Relaxed surfaces of Rb2Ga7Te (R-3m)

Miller indices refer to the conventional cell with roughly a = 6.6 Å, c = 94.8 Å. A slab's termination, or an adsorbate's site, needn't be the most stable one. Unless it was free, the lattice is the bulk crystal's, which may come from another functional.

A (0001) slab (28 Ga, 8 Rb and 4 Te atoms), relaxed in r2SCAN+rVV10 with the first 28 atoms held:
40
Lattice="6.5586 0 0 -3.2793 5.6799 0 0 0 43.3935" pbc="T T F"
Rb 0 3.787 13.647
Ga 0 0 14.401
Ga 1.937 1.118 15.535
Ga 4.621 1.118 15.535
Ga 3.279 3.443 15.535
Ga -1.311 3.029 17.195
Ga 1.311 3.029 17.195
Ga 0 5.301 17.195
Ga 1.306 0.754 18.247
Ga 5.253 0.754 18.247
Ga 3.279 4.172 18.247
Ga 3.279 0.365 19.904
Ga 1.956 2.657 19.904
Ga 4.603 2.657 19.904
Ga 0 3.787 20.907
Rb 0 0 22.068
Te 0 3.787 23.609
Rb 3.279 1.893 25.15
Ga 0 3.787 26.311
Ga 0 1.528 27.314
Ga -1.956 4.916 27.314
Ga 1.956 4.916 27.314
Ga 1.973 1.139 28.97
Ga 4.585 1.139 28.97
Ga 3.279 3.401 28.97
Ga 0 2.272 30.022
Ga -1.311 4.544 30.022
Ga 1.311 4.544 30.022
Rb 0 0 7.793
Te 3.279 1.893 8.296
Rb 0 3.787 9.167
Te 0 0 11.765
Rb 3.279 1.893 11.801
Ga 1.34 0.774 31.689
Ga 5.219 0.774 31.689
Ga 3.279 4.133 31.689
Ga 3.279 1.893 32.811
Rb 0 3.787 33.594
Rb 0 0 35.42
Te 3.279 1.893 35.432

A (10-11) slab (112 Ga, 32 Rb and 16 Te atoms), relaxed in r2SCAN+rVV10 with the first 58 atoms held:
160
Lattice="13.1172 0 0 -3.2793 30.4404 0 0 0 27.3398" pbc="T T F"
Ga 3.279 27.309 11.646
Ga 9.838 27.309 11.646
Rb 0 29.491 11.876
Rb 6.559 29.491 11.876
Ga 1.956 4.334 12.312
Ga 4.603 4.334 12.312
Ga 8.514 4.334 12.312
Ga 11.161 4.334 12.312
Ga 0 21.839 12.353
Ga 6.559 21.839 12.353
Ga 1.311 7.061 12.515
Ga 5.247 7.061 12.515
Ga 7.87 7.061 12.515
Ga 11.806 7.061 12.515
Te 0 19.217 12.516
Te 6.559 19.217 12.516
Ga 3.279 24.652 12.557
Ga 9.838 24.652 12.557
Ga 3.279 8.743 12.825
Ga 9.838 8.743 12.825
Rb 0 15.401 12.754
Rb 6.559 15.401 12.754
Rb 0 10.649 13.05
Rb 6.559 10.649 13.05
Ga 0 3.403 13.502
Ga 6.559 3.403 13.502
Ga 0 25.772 13.619
Ga 6.559 25.772 13.619
Te 0 0.707 13.67
Te 6.559 0.707 13.67
Ga 3.279 6.082 13.721
Ga 9.838 6.082 13.721
Ga 3.279 28.45 13.838
Ga 9.838 28.45 13.838
Rb 3.279 21.205 14.289
Rb 9.838 21.205 14.289
Ga 0 23.11 14.515
Ga 6.559 23.11 14.515
Rb 3.279 16.453 14.586
Rb 9.838 16.453 14.586
Ga 0 7.202 14.782
Ga 6.559 7.202 14.782
Te 3.279 12.636 14.823
Te 9.838 12.636 14.823
Ga -1.968 24.793 14.824
Ga 1.968 24.793 14.824
Ga 4.591 24.793 14.824
Ga 8.526 24.793 14.824
Ga 3.279 10.014 14.987
Ga 9.838 10.014 14.987
Ga -1.323 27.52 15.027
Ga 1.323 27.52 15.027
Ga 5.235 27.52 15.027
Ga 7.882 27.52 15.027
Rb 3.279 2.362 15.464
Rb 9.838 2.362 15.464
Ga 0 4.545 15.694
Ga 6.559 4.545 15.694
Ga 5.424 7.726 8.063
Ga 6.557 29.057 8.189
Ga 9.76 25.295 8.296
Ga 2.929 26.155 8.619
Ga 3.305 22.599 8.725
Ga 9.826 22.578 8.703
Ga 3.247 6.611 8.757
Rb 6.499 21.011 8.772
Te 9.852 1.554 8.876
Rb 0.008 20.887 8.874
Ga 1.309 24.165 8.936
Rb 6.553 15.519 9.037
Ga -1.169 24.306 9.028
Ga 7.593 24.342 9.044
Ga 5.111 24.507 9.02
Rb 0.002 15.572 9.064
Ga 9.832 6.441 9.231
Ga 0.516 26.841 9.184
Ga 8.383 27.365 9.233
Ga -1.985 27.163 9.381
Ga 6.546 9.551 9.548
Ga 4.845 27.446 9.486
Te 6.529 12.094 9.581
Te -0.004 12.153 9.702
Ga 0.01 9.629 9.769
Ga 3.308 3.87 9.911
Rb 0.095 2.04 10.019
Rb 6.497 2.032 10.036
Ga 9.85 3.884 10.138
Ga 1.344 5.686 10.203
Ga 5.212 5.749 10.227
Ga 7.666 5.691 10.237
Ga 12.013 5.703 10.224
Ga 2.005 8.338 10.373
Ga 8.54 8.408 10.415
Ga 11.093 8.404 10.391
Ga 4.502 8.452 10.532
Rb 9.8 12.276 10.94
Te 3.283 15.841 10.863
Te 9.834 15.848 10.861
Rb 3.281 19.285 10.938
Rb 9.827 19.3 10.916
Rb 3.293 12.277 10.98
Ga -1.958 22.923 11.131
Ga 4.546 22.88 11.139
Ga 8.518 22.937 11.097
Ga 1.964 22.924 11.186
Ga 1.332 25.624 11.319
Ga 5.296 25.586 11.332
Ga 7.88 25.648 11.277
Ga -1.265 25.551 11.353
Ga 1.947 6.23 16.021
Ga 4.544 6.303 15.986
Ga 11.101 6.268 16.007
Ga 8.516 6.205 16.063
Ga 1.315 8.929 16.154
Ga 5.237 8.931 16.209
Ga 7.878 8.917 16.243
Ga 11.85 8.973 16.2
Rb -0.002 12.569 16.402
Rb 6.57 12.553 16.424
Rb -0.014 19.577 16.359
Rb 6.596 19.577 16.4
Te -0.004 16.012 16.477
Te 6.563 16.006 16.479
Ga -1.223 23.402 16.808
Ga 5.304 23.45 16.949
Ga 7.856 23.446 16.925
Ga 1.274 23.516 16.966
Ga -1.933 26.104 17.112
Ga 1.935 26.168 17.137
Ga 4.384 26.151 17.115
Ga 8.731 26.163 17.102
Ga 6.546 27.969 17.201
Rb 3.184 29.814 17.32
Rb 9.9 29.821 17.303
Ga -0.029 27.983 17.429
Te 3.283 19.701 17.638
Ga 3.269 22.224 17.571
Te 9.868 19.76 17.759
Ga 9.85 22.303 17.792
Ga 11.551 4.408 17.853
Ga 5.264 4.691 17.959
Ga 8.014 4.488 18.107
Ga 6.564 25.413 18.108
Ga 2.763 5.012 18.156
Ga 11.286 7.347 18.319
Ga 4.449 7.548 18.312
Ga 8.803 7.512 18.296
Rb 3.277 16.281 18.276
Rb 9.843 16.334 18.303
Ga 1.971 7.689 18.404
Rb 3.271 10.967 18.466
Te 6.544 30.299 18.463
Ga -0.025 9.255 18.615
Ga 6.57 9.276 18.637
Rb 9.897 10.842 18.568
Ga 0.032 25.243 18.583
Ga 0.35 5.698 18.721
Ga 6.637 6.558 19.043
Ga 9.84 2.796 19.15
Ga -2.144 24.128 19.277

A (21-34) slab (140 Ga, 40 Rb and 20 Te atoms), relaxed in r2SCAN+rVV10 with the first 72 atoms held:
200
Lattice="17.3524 0 0 -2.4789 30.516 0 0 0 26.3181" pbc="T T F"
Rb 12.395 12.205 11.347
Ga 2.479 28.229 11.275
Ga -0.248 6.882 11.418
Ga 10.873 8.548 11.398
Te -1.239 19.069 11.419
Ga 12.895 27.231 11.382
Ga 10.157 5.835 11.515
Ga 11.38 22.856 11.521
Rb 8.676 2.004 11.59
Ga 5.453 6.922 11.845
Rb -1.239 15.262 11.778
Ga 10.903 25.608 11.815
Ga 4.697 27.27 11.794
Ga 1.985 5.876 11.95
Ga 3.966 24.56 11.908
Rb 2.479 21.001 11.956
Rb 16.113 10.522 12.225
Ga -0.746 25.647 12.231
Ga 14.626 6.962 12.273
Ga 13.138 24.601 12.336
Ga 13.895 4.253 12.387
Ga 7.689 5.915 12.366
Rb 2.479 16.261 12.403
Rb 9.916 29.519 12.591
Ga 7.212 8.667 12.66
Ga 8.435 25.688 12.666
Ga 5.697 4.291 12.799
Te 2.479 12.454 12.761
Rb 6.197 19.318 12.833
Ga 7.719 22.975 12.783
Ga 1.488 24.641 12.763
Ga 16.113 3.294 12.906
Ga 2.479 9.839 13.008
Ga 12.902 8.713 13.147
Ga 1 27.39 13.069
Te 16.113 0.604 13.159
Ga 11.394 4.334 13.249
Te 6.197 15.862 13.159
Ga -0.507 23.012 13.171
Ga 9.916 21.886 13.31
Ga 13.634 28.43 13.412
Ga 4.675 8.749 13.535
Rb 6.197 12.406 13.485
Ga 6.697 27.433 13.519
Ga 10.907 7.083 13.555
Te 9.916 19.271 13.557
Rb 2.479 2.205 13.727
Ga 3.96 6.036 13.652
Ga 5.183 23.058 13.658
Rb 9.916 15.463 13.915
Ga -1.501 27.472 13.931
Ga 16.609 7.124 13.982
Ga 15.121 24.762 14.046
Ga 4.706 25.809 13.952
Ga 13.14 6.077 14.087
Rb 13.634 21.203 14.093
Ga 8.429 7.164 14.41
Rb 9.916 10.723 14.362
Ga 10.409 25.849 14.368
Ga 7.698 4.454 14.524
Ga 1.492 6.116 14.504
Rb 13.634 16.462 14.54
Ga 6.941 24.802 14.473
Rb 3.718 29.72 14.728
Ga 1.015 8.868 14.798
Ga 2.237 25.89 14.803
Ga 16.852 4.493 14.936
Te 13.634 12.655 14.899
Ga 1.522 23.176 14.92
Ga 12.643 24.842 14.9
Ga 9.916 3.495 15.043
Rb 0 19.519 14.971
Ga 8.673 4.004 7.814
Ga 9.64 6.375 8.114
Rb 11.071 10.121 8.141
Ga 1.395 5.9 8.247
Ga 2.396 8.358 8.224
Rb 14.929 15.381 8.281
Ga 12.639 25.044 8.338
Ga 7.463 26.143 8.34
Ga 2.499 22.738 8.393
Ga 14.953 23.736 8.431
Ga 3.341 25.162 8.39
Ga 0.603 3.433 8.471
Rb 1.282 18.979 8.553
Te 14.757 11.76 8.667
Ga 13.7 27.421 8.681
Ga 12.036 22.444 8.761
Rb 4.946 29.378 8.781
Ga 10.611 2.862 8.874
Ga 6.424 3.862 8.875
Rb 1.05 11.938 9
Ga 7.898 7.98 9.103
Ga -0.038 8.097 9.14
Ga 15.129 9.266 9.118
Te 1.157 15.469 9.118
Ga 5.881 6.469 9.179
Te 11.184 0.214 9.327
Ga 16.328 5.388 9.281
Ga 4.489 21.545 9.275
Ga 0.099 22.702 9.257
Ga 1.725 26.87 9.294
Ga 8.929 28.06 9.325
Te 5.092 19.038 9.417
Ga 11.677 6.607 9.48
Ga -0.392 25.495 9.495
Ga 11.136 26.927 9.518
Rb 4.676 15.403 9.641
Ga 10.3 24.331 9.61
Rb 14.759 1.748 9.68
Rb 8.54 20.938 9.78
Ga 5.416 25.459 9.852
Ga 8.188 5.352 9.99
Ga 3.508 6.687 9.96
Ga 2.612 4.032 10.077
Ga 14.005 5.645 10.07
Rb 5.099 10.176 10.053
Ga 1.831 24.343 10.304
Ga 13.314 8.292 10.475
Rb 8.899 15.823 10.469
Ga 7.867 24.452 10.462
Ga 14.627 25.552 10.47
Ga 11.954 4.098 10.618
Rb -1.026 29.34 10.573
Ga 4.866 3.081 10.653
Te 8.655 12.213 10.698
Rb 12.586 19.225 10.749
Ga 13.855 22.791 10.666
Ga 1.828 8.497 10.942
Ga 8.678 9.613 10.852
Ga 5.76 22.937 10.947
Te 12.442 15.729 11.042
Ga 7.165 27.157 10.958
Ga 0.294 4.123 11.116
Ga -1.305 21.673 11.141
Te 5.12 0.442 11.509
Te 9.754 0.766 14.809
Ga 13.7 10.051 15.177
Ga 12.101 27.601 15.202
Te -0.047 15.996 15.276
Ga 5.23 4.567 15.36
Ga 6.634 8.787 15.371
Ga 10.566 23.227 15.376
Ga 3.717 22.111 15.466
Rb -0.192 12.499 15.569
Te 3.74 19.511 15.62
Rb 13.421 2.384 15.745
Ga 15.892 8.934 15.652
Ga 0.44 27.626 15.7
Ga 7.529 28.643 15.665
Ga 15.12 6.173 15.848
Rb 3.496 15.901 15.85
Ga -0.919 23.432 15.843
Ga 4.527 7.272 15.856
Ga 10.564 7.381 16.015
Ga -1.61 26.079 16.248
Ga 9.783 27.693 16.241
Rb 7.296 21.548 16.265
Ga 4.206 26.372 16.329
Ga 8.887 25.037 16.358
Ga 6.978 6.265 16.467
Rb 3.854 10.786 16.538
Rb -2.365 29.976 16.638
Ga 2.095 7.394 16.708
Rb 7.719 16.321 16.677
Ga 1.259 4.797 16.8
Ga 12.787 6.229 16.824
Ga 0.717 25.117 16.838
Te 7.303 12.686 16.901
Te 3.689 0.995 16.991
Ga 3.466 3.664 16.993
Ga 10.669 4.854 17.024
Ga 7.905 10.179 17.043
Ga 13.419 26.336 17.037
Ga 12.295 9.022 17.061
Ga 6.514 25.255 17.139
Te 11.238 16.255 17.2
Ga 14.618 22.458 17.2
Ga 12.433 23.628 17.178
Ga 4.496 23.744 17.215
Rb 11.344 19.786 17.319
Ga 5.971 27.862 17.444
Ga 1.783 28.863 17.444
Rb 7.449 2.346 17.537
Ga 16.047 4.303 17.637
Ga 0.359 9.28 17.557
Te 14.99 19.964 17.651
Rb 11.112 12.745 17.765
Ga 11.791 28.291 17.847
Ga 9.053 6.562 17.928
Ga 14.794 7.989 17.887
Ga 9.896 8.986 17.925
Ga 4.932 5.581 17.978
Ga -0.244 6.68 17.98
Rb 14.818 16.344 18.037
Ga 9.999 23.367 18.094
Ga 11 25.824 18.071
Rb 1.324 21.603 18.177
Ga 2.754 25.349 18.205
Ga 3.722 27.72 18.504

A (10-11) slab (112 Ga, 32 Rb and 16 Te atoms), relaxed in r2SCAN+rVV10 with the first 58 atoms held:
160
Lattice="13.1172 0 0 -3.2793 30.4404 0 0 0 27.3398" pbc="T T F"
Ga 3.279 27.309 11.646
Ga 9.838 27.309 11.646
Rb 0 29.491 11.876
Rb 6.559 29.491 11.876
Ga 1.956 4.334 12.312
Ga 4.603 4.334 12.312
Ga 8.514 4.334 12.312
Ga 11.161 4.334 12.312
Ga 0 21.839 12.353
Ga 6.559 21.839 12.353
Ga 1.311 7.061 12.515
Ga 5.247 7.061 12.515
Ga 7.87 7.061 12.515
Ga 11.806 7.061 12.515
Te 0 19.217 12.516
Te 6.559 19.217 12.516
Ga 3.279 24.652 12.557
Ga 9.838 24.652 12.557
Ga 3.279 8.743 12.825
Ga 9.838 8.743 12.825
Rb 0 15.401 12.754
Rb 6.559 15.401 12.754
Rb 0 10.649 13.05
Rb 6.559 10.649 13.05
Ga 0 3.403 13.502
Ga 6.559 3.403 13.502
Ga 0 25.772 13.619
Ga 6.559 25.772 13.619
Te 0 0.707 13.67
Te 6.559 0.707 13.67
Ga 3.279 6.082 13.721
Ga 9.838 6.082 13.721
Ga 3.279 28.45 13.838
Ga 9.838 28.45 13.838
Rb 3.279 21.205 14.289
Rb 9.838 21.205 14.289
Ga 0 23.11 14.515
Ga 6.559 23.11 14.515
Rb 3.279 16.453 14.586
Rb 9.838 16.453 14.586
Ga 0 7.202 14.782
Ga 6.559 7.202 14.782
Te 3.279 12.636 14.823
Te 9.838 12.636 14.823
Ga -1.968 24.793 14.824
Ga 1.968 24.793 14.824
Ga 4.591 24.793 14.824
Ga 8.526 24.793 14.824
Ga 3.279 10.014 14.987
Ga 9.838 10.014 14.987
Ga -1.323 27.52 15.027
Ga 1.323 27.52 15.027
Ga 5.235 27.52 15.027
Ga 7.882 27.52 15.027
Rb 3.279 2.362 15.464
Rb 9.838 2.362 15.464
Ga 0 4.545 15.694
Ga 6.559 4.545 15.694
Ga 0.001 26.98 7.548
Ga 3.299 25.272 8.235
Ga 9.82 25.272 8.237
Ga 9.838 6.781 8.498
Te 9.838 0.564 8.627
Ga 3.276 22.466 8.728
Ga 9.842 22.466 8.729
Ga 6.559 28.48 8.667
Rb 0.001 20.894 8.841
Rb 6.558 20.831 8.87
Ga 5.351 24.192 9.02
Ga 7.767 24.192 9.02
Rb -0.002 15.621 9.069
Rb 6.561 15.603 9.054
Ga -1.214 24.278 9.062
Ga 1.215 24.279 9.061
Ga 3.279 6.495 9.223
Ga 4.564 27.165 9.302
Ga 8.554 27.165 9.301
Ga -1.902 27.289 9.312
Ga 1.903 27.289 9.312
Te 0.014 12.201 9.695
Te 6.544 12.195 9.691
Ga -0.024 9.678 9.783
Ga 6.582 9.673 9.782
Rb -0.171 2.045 9.975
Rb 6.729 2.044 9.976
Ga 3.279 3.799 9.964
Ga 9.838 4.452 10.108
Ga 7.785 5.897 10.125
Ga 11.891 5.898 10.125
Ga 1.181 5.67 10.257
Ga 5.378 5.67 10.257
Ga 1.999 8.422 10.409
Ga 4.558 8.421 10.409
Ga 8.59 8.396 10.374
Ga 11.087 8.396 10.374
Te 3.288 15.862 10.864
Te 9.83 15.853 10.864
Rb 3.263 19.301 10.946
Rb 9.854 19.295 10.946
Rb 3.28 12.298 11.002
Rb 9.837 12.278 10.957
Ga -1.965 22.892 11.161
Ga 1.965 22.892 11.161
Ga 4.576 22.901 11.153
Ga 8.541 22.9 11.153
Ga -1.3 25.608 11.298
Ga 1.3 25.608 11.298
Ga 5.27 25.579 11.259
Ga 7.848 25.579 11.259
Ga 1.979 6.246 16.042
Ga 4.579 6.246 16.041
Ga 8.549 6.274 16.081
Ga 11.127 6.274 16.081
Ga 1.314 8.961 16.179
Ga 5.244 8.962 16.179
Ga 7.855 8.953 16.187
Ga 11.82 8.952 16.187
Rb -0.001 19.556 16.338
Rb 0.016 12.553 16.394
Rb 6.543 12.558 16.394
Rb 6.56 19.575 16.383
Te -0.008 15.991 16.476
Te 6.567 16 16.475
Ga -1.279 23.432 16.931
Ga 1.28 23.431 16.931
Ga 5.31 23.457 16.966
Ga 7.806 23.458 16.966
Ga -2.098 26.184 17.083
Ga 2.098 26.183 17.083
Ga 4.506 25.956 17.215
Ga 8.611 25.956 17.215
Ga 6.558 27.402 17.232
Ga 0 28.055 17.376
Rb 3.45 29.809 17.364
Rb 9.667 29.809 17.364
Te 3.265 19.652 17.645
Te 9.852 19.659 17.649
Ga 3.303 22.176 17.557
Ga 9.814 22.181 17.558
Ga 1.376 4.564 18.027
Ga 5.181 4.565 18.028
Ga 7.843 4.688 18.039
Ga 11.832 4.688 18.038
Ga 0 25.359 18.117
Ga 2.064 7.575 18.278
Ga 4.493 7.575 18.277
Ga 8.629 7.661 18.32
Ga 11.046 7.661 18.32
Rb 3.281 16.232 18.27
Rb 9.836 16.251 18.286
Rb 3.278 10.959 18.498
Rb 9.838 11.022 18.47
Ga 0.003 9.387 18.611
Ga 6.554 9.388 18.61
Te 9.838 0.849 18.713
Ga 9.838 3.373 18.673
Ga 6.558 25.072 18.842
Ga -0.02 6.581 19.104
Ga 6.577 6.582 19.103
Ga 3.278 4.873 19.792

A (2 1 -3 10) slab (140 Ga, 40 Rb and 20 Te atoms), relaxed in r2SCAN+rVV10 with the first 76 atoms held:
200
Lattice="17.3524 0 0 2.4789 31.2128 0 0 0 26.2424" pbc="T T F"
Rb 8.676 2.648 11.245
Ga 14.626 7.654 11.242
Ga 2.237 26.749 11.157
Ga 12.155 28.49 11.323
Ga 7.212 9.395 11.393
Ga 12.643 25.725 11.396
Ga 7.689 6.629 11.478
Ga 7.437 29.567 11.521
Ga 2.479 10.603 11.577
Ga 18.874 24.077 11.644
Ga 13.895 4.985 11.726
Rb 6.197 13.212 11.697
Rb 9.916 16.299 11.705
Ga 17.853 28.594 11.763
Ga 12.902 9.507 11.869
Ga 10.648 24.167 12.024
Ga 5.697 5.08 12.129
Ga 4.675 9.596 12.248
Rb 13.634 17.375 12.187
Rb 17.352 20.462 12.195
Ga 9.654 28.689 12.166
Ga 3.718 23.071 12.316
Ga 16.113 4.106 12.372
Ga 15.861 27.045 12.414
Ga 10.907 7.949 12.496
Ga 16.338 24.279 12.5
Ga 11.394 5.183 12.57
Rb 14.873 31.025 12.648
Ga 3.96 6.925 12.736
Ga 8.924 26.02 12.65
Rb 9.916 11.665 12.797
Ga 4.212 27.141 12.821
Ga 16.609 8.047 12.913
Te 3.718 20.514 12.918
Te 16.113 1.477 12.991
Te 17.352 17.083 12.991
Te 13.634 13.652 13.064
Ga 18.096 26.119 13.069
Ga 13.14 7.025 13.161
Rb 7.437 22.501 13.185
Ga 13.393 27.241 13.246
Rb 2.479 3.141 13.334
Ga 8.429 8.146 13.332
Ga 5.958 28.983 13.413
Ga 1.015 9.887 13.482
Ga 6.445 26.217 13.486
Ga 1.492 7.121 13.568
Ga 18.592 30.06 13.61
Ga 13.634 11.095 13.666
Ga 12.677 24.57 13.734
Ga 7.698 5.477 13.816
Rb 17.352 13.704 13.787
Rb 3.718 16.791 13.795
Ga 11.655 29.086 13.853
Ga 6.705 9.999 13.958
Ga 4.451 24.659 14.113
Ga 16.852 5.572 14.219
Ga 15.83 10.088 14.338
Rb 7.437 17.867 14.277
Rb 11.155 20.954 14.285
Ga 3.457 29.181 14.256
Ga 14.873 23.563 14.406
Ga 9.916 4.599 14.461
Ga 9.663 27.537 14.504
Ga 4.71 8.441 14.586
Ga 10.141 24.771 14.589
Rb 6.197 0.305 14.737
Ga 5.197 5.676 14.659
Ga 2.726 26.512 14.74
Ga 15.115 7.417 14.825
Rb 3.718 12.157 14.886
Ga 15.367 27.633 14.911
Ga 10.411 8.539 15.003
Te 14.873 21.006 15.008
Te 9.916 1.969 15.081
Te 11.155 17.575 15.081
Ga 6.239 24.533 7.643
Ga 1.006 5.342 7.747
Rb 12.229 19.58 8.022
Ga 5.22 7.14 8.076
Ga 14.209 27.166 8.115
Rb 8.704 15.951 8.18
Ga 16.64 26.477 8.281
Ga 11.363 6.782 8.351
Ga 15.359 8.009 8.384
Ga 3.897 24.967 8.428
Ga 15.991 5.476 8.509
Ga 8.889 6.121 8.525
Ga 7.308 8.268 8.457
Ga 2.875 7.023 8.616
Ga 13.43 24.742 8.622
Rb 4.78 10.855 8.731
Ga 15.276 22.837 8.667
Rb 2.007 21.784 8.926
Rb 10.07 30.246 8.876
Ga 6.609 5.14 8.96
Te 12.276 16.201 9.009
Te 15.659 20.222 8.976
Ga 18.928 25.529 9.008
Ga 8.478 25.943 8.994
Te 8.508 12.571 9.073
Te 10.987 0.608 9.169
Ga 10.963 24.454 9.172
Ga 18.502 28.289 9.164
Ga 13.63 5.933 9.3
Ga 13.165 8.722 9.261
Rb 12.126 12.689 9.448
Rb 15.776 16.549 9.391
Rb 14.44 1.965 9.501
Ga 2.587 4.397 9.498
Ga 7.6 23.487 9.525
Ga 8.761 10.06 9.559
Ga 13.762 29.308 9.615
Ga 6.948 27.842 9.745
Ga 1.751 8.831 9.937
Ga 16.994 24.087 9.876
Ga 11.723 4.323 10.025
Ga 10.843 8.906 10.116
Ga 15.949 28.28 10.128
Ga 4.82 3.639 10.244
Ga 4.762 26.611 10.19
Ga 17.073 7.387 10.265
Rb 6.438 20.118 10.282
Ga 9.734 22.54 10.291
Ga 17.548 4.674 10.423
Rb 2.779 16.596 10.357
Ga 5.137 23.791 10.355
Ga 15.054 25.662 10.494
Ga 5.393 7.529 10.644
Ga 10.378 26.66 10.61
Ga 10.101 6.373 10.739
Rb 3.868 30.431 10.733
Rb 16.216 11.092 10.76
Te 6.296 16.694 10.94
Te 10.113 20.059 10.94
Ga 2.106 6.379 11.045
Te 2.452 13.168 11.091
Ga 6.917 25.463 11.065
Te 5.238 1.105 11.252
Rb 13.429 21.933 11.473
Rb 13.415 3.678 15.213
Te 7.062 14.035 15.245
Rb 18.501 23.058 15.235
Ga 11.957 26.611 15.257
Ga 7.319 27.788 15.34
Ga 7.002 7.499 15.388
Ga 2.349 8.632 15.514
Ga 12.195 10.265 15.574
Ga 17.153 29.428 15.578
Ga 7.577 11.521 15.743
Rb 10.762 14.112 15.734
Rb 14.651 17.556 15.659
Ga 12.598 7.481 15.826
Ga 17.696 26.714 15.808
Ga 6.508 25.296 15.904
Ga 5.605 29.78 15.873
Ga 12.338 30.405 15.9
Ga 1.513 6.097 15.996
Ga 17.84 10.41 15.985
Ga 15.64 25.292 16.051
Ga 10.354 6.223 16.306
Rb 0.302 0.931 16.406
Rb 1.56 18.066 16.389
Ga 8.629 24.204 16.447
Ga 14.659 29.592 16.446
Ga 9.716 10.555 16.528
Ga 3.708 5.167 16.553
Te 3.993 2.505 16.739
Ga 3.691 28.225 16.703
Ga 16.458 6.248 16.793
Ga 15.848 9.007 16.784
Rb 15.103 12.617 16.782
Rb 5.422 21.666 16.767
Ga 4.15 25.462 16.753
Te 5.086 18.146 16.944
Ga 6.39 9.547 16.982
Ga 8.881 8.102 17.085
Ga 9.809 26.489 17.087
Ga 10.229 29.205 17.064
Rb 7.45 3.979 17.164
Te 1.432 14.306 17.192
Te 9.065 21.786 17.182
Ga 4.482 7.725 17.305
Rb 12.506 23.519 17.311
Ga 14.58 27.024 17.517
Ga 0.753 8.126 17.642
Ga 13.535 9.418 17.595
Ga 5.989 27.384 17.606
Ga 12.221 27.68 17.573
Ga 18.729 28.707 17.558
Ga 14.235 6.876 17.681
Ga 1.621 11.769 17.697
Rb 8.703 18.345 17.793
Ga 19.368 26.195 17.796
Ga 7.662 29.345 17.761
Rb 4.944 14.858 18.119
Ga 3.354 0.032 18.198
Ga 2.76 9.527 18.166
Ga 16.358 28.806 18.231
Ga 11.338 10.231 18.397
